Relaxed crystal structures

LaNpN3 (Imma), relaxed in r2SCAN:
{"group": "Imma", "cell": {"a": 5.905, "b": 8.388, "c": 5.991}, "sites": [["La", "4e", 0, 0.25, 0.4898], ["Np", "4a", 0, 0, 0], ["N", "4e", 0, 0.25, 0.9077], ["N", "8g", 0.25, 0.0516, 0.25]]}

La3W2N7 (I4/mmm), relaxed in r2SCAN:
{"group": "I4/mmm", "cell": {"a": 3.988, "c": 20.706}, "sites": [["La", "2a", 0, 0, 0], ["La", "4e", 0, 0, 0.1842], ["W", "4e", 0, 0, 0.5985], ["N", "8g", 0, 0.5, 0.0967], ["N", "4e", 0, 0, 0.6962], ["N", "2b", 0, 0, 0.5]]}

La3W2N7 (Fmm2), relaxed in r2SCAN:
{"group": "Fmm2", "cell": {"a": 20.477, "b": 5.691, "c": 5.748}, "sites": [["La", "4a", 0, 0, 0], ["La", "8d", 0.1855, 0, -0.0185], ["W", "8d", 0.5978, 0, -0.0064], ["N", "16e", 0.0967, 0.2501, 0.2015], ["N", "8d", 0.6957, 0, 0.9382], ["N", "4a", 0, 0, 0.4336]]}

La3Re2N7 (I4/mmm), relaxed in r2SCAN:
{"group": "I4/mmm", "cell": {"a": 3.922, "c": 20.711}, "sites": [["La", "2a", 0, 0, 0], ["La", "4e", 0, 0, 0.1862], ["Re", "4e", 0, 0, 0.5957], ["N", "8g", 0, 0.5, 0.0961], ["N", "4e", 0, 0, 0.6963], ["N", "2b", 0, 0, 0.5]]}

La5Re2N9 (I4/mmm), relaxed in r2SCAN:
{"group": "I4/mmm", "cell": {"a": 3.894, "c": 31.121}, "sites": [["La", "2a", 0, 0, 0], ["La", "4e", 0, 0, 0.1254], ["La", "4e", 0, 0, 0.7088], ["Re", "4e", 0, 0, 0.5638], ["N", "8g", 0, 0.5, 0.0645], ["N", "4e", 0, 0, 0.6311], ["N", "4e", 0, 0, 0.2072], ["N", "2b", 0, 0, 0.5]]}

La5Re3N11 (P4/mmm), relaxed in r2SCAN:
{"group": "P4/mmm", "cell": {"a": 3.929, "c": 16.832}, "sites": [["La", "2h", 0.5, 0.5, 0.1157], ["La", "2h", 0.5, 0.5, 0.345], ["La", "1b", 0, 0, 0.5], ["Re", "1a", 0, 0, 0], ["Re", "2g", 0, 0, 0.2344], ["N", "2f", 0, 0.5, 0], ["N", "2g", 0, 0, 0.118], ["N", "4i", 0, 0.5, 0.2358], ["N", "2g", 0, 0, 0.3555], ["N", "1d", 0.5, 0.5, 0.5]]}

La5V3N10 (P4mm), relaxed in r2SCAN:
{"group": "P4mm", "cell": {"a": 3.865, "c": 16.785}, "sites": [["La", "1a", 0, 0, 0], ["La", "1b", 0.5, 0.5, 0.1641], ["La", "1b", 0.5, 0.5, 0.3859], ["La", "1b", 0.5, 0.5, 0.6179], ["La", "1b", 0.5, 0.5, 0.837], ["V", "1a", 0, 0, 0.2561], ["V", "1a", 0, 0, 0.5056], ["V", "1a", 0, 0, 0.744], ["N", "1b", 0.5, 0.5, 0.0062], ["N", "1a", 0, 0, 0.1512], ["N", "2c", 0.5, 0, 0.2755], ["N", "2c", 0.5, 0, 0.4805], ["N", "1a", 0, 0, 0.6062], ["N", "2c", 0.5, 0, 0.732], ["N", "1a", 0, 0, 0.8534]]}

La5Nb3N10 (P4mm), relaxed in r2SCAN:
{"group": "P4mm", "cell": {"a": 4.027, "c": 17.114}, "sites": [["La", "1a", 0, 0, 0], ["La", "1b", 0.5, 0.5, 0.157], ["La", "1b", 0.5, 0.5, 0.3845], ["La", "1b", 0.5, 0.5, 0.6283], ["La", "1b", 0.5, 0.5, 0.847], ["Nb", "1a", 0, 0, 0.2543], ["Nb", "1a", 0, 0, 0.4999], ["Nb", "1a", 0, 0, 0.7439], ["N", "1b", 0.5, 0.5, 0.0023], ["N", "1a", 0, 0, 0.1427], ["N", "2c", 0.5, 0, 0.2734], ["N", "2c", 0.5, 0, 0.4691], ["N", "1a", 0, 0, 0.6086], ["N", "2c", 0.5, 0, 0.7318], ["N", "1a", 0, 0, 0.861]]}

La4Nb2N7 (P4/mmm), relaxed in r2SCAN:
{"group": "P4/mmm", "cell": {"a": 4.027, "c": 12.786}, "sites": [["La", "1c", 0.5, 0.5, 0], ["La", "2h", 0.5, 0.5, 0.2946], ["La", "1b", 0, 0, 0.5], ["Nb", "2g", 0, 0, 0.1599], ["N", "4i", 0, 0.5, 0.1334], ["N", "2g", 0, 0, 0.3118], ["N", "1d", 0.5, 0.5, 0.5]]}

La3WN5 (I4/mcm), relaxed in r2SCAN:
{"group": "I4/mcm", "cell": {"a": 6.953, "c": 11.78}, "sites": [["La", "4a", 0, 0, 0.25], ["La", "8h", 0.6793, 0.1793, 0], ["W", "4b", 0, 0.5, 0.25], ["N", "4c", 0, 0, 0], ["N", "16l", 0.1493, 0.6493, 0.1537]]}

La3ReN5 (I4/mcm), relaxed in r2SCAN:
{"group": "I4/mcm", "cell": {"a": 6.929, "c": 11.694}, "sites": [["La", "4a", 0, 0, 0.25], ["La", "8h", 0.6749, 0.1749, 0], ["Re", "4b", 0, 0.5, 0.25], ["N", "4c", 0, 0, 0], ["N", "16l", 0.1461, 0.6461, 0.153]]}

La3WN5 (P63mc), relaxed in r2SCAN:
{"group": "P6_3mc", "cell": {"a": 7.506, "c": 6.091}, "sites": [["La", "6c", 0.1706, 0.8294, 0.25], ["W", "2b", "1/3", "2/3", 0.7075], ["N", "2a", 0, 0, 0.0338], ["N", "2b", "1/3", "2/3", 1.0119], ["N", "6c", 0.4628, 0.5372, 0.5789]]}

La3WN5 (Amm2), relaxed in r2SCAN:
{"group": "Amm2", "cell": {"a": 8.908, "b": 5.609, "c": 5.65}, "sites": [["La", "4c", 0.2124, 0, 0.495], ["La", "2b", 0.5, 0, 0.9998], ["W", "2a", 0, 0, 0.004], ["N", "4d", 0, 0.2503, 0.2179], ["N", "4c", 0.2292, 0, 0.9499], ["N", "2b", 0.5, 0, 0.463]]}

La3Re2N7 (I4/mmm), relaxed in r2SCAN:
{"group": "I4/mmm", "cell": {"a": 3.961, "c": 22.02}, "sites": [["La", "2a", 0, 0, 0], ["La", "4e", 0, 0, 0.1896], ["Re", "4e", 0, 0, 0.584], ["N", "8g", 0, 0.5, 0.0915], ["N", "4d", 0, 0.5, 0.25], ["N", "2b", 0, 0, 0.5]]}

La3Re2N7 (Cmmm), relaxed in r2SCAN:
{"group": "Cmmm", "cell": {"a": 3.944, "b": 22.122, "c": 3.854}, "sites": [["La", "2a", 0, 0, 0], ["La", "4j", 0, 0.3807, 0.5], ["Re", "4i", 0, 0.2004, 0], ["N", "2c", 0.5, 0, 0.5], ["N", "4i", 0, 0.1099, 0], ["N", "4i", 0, 0.3004, 0], ["N", "4j", 0, 0.2005, 0.5]]}
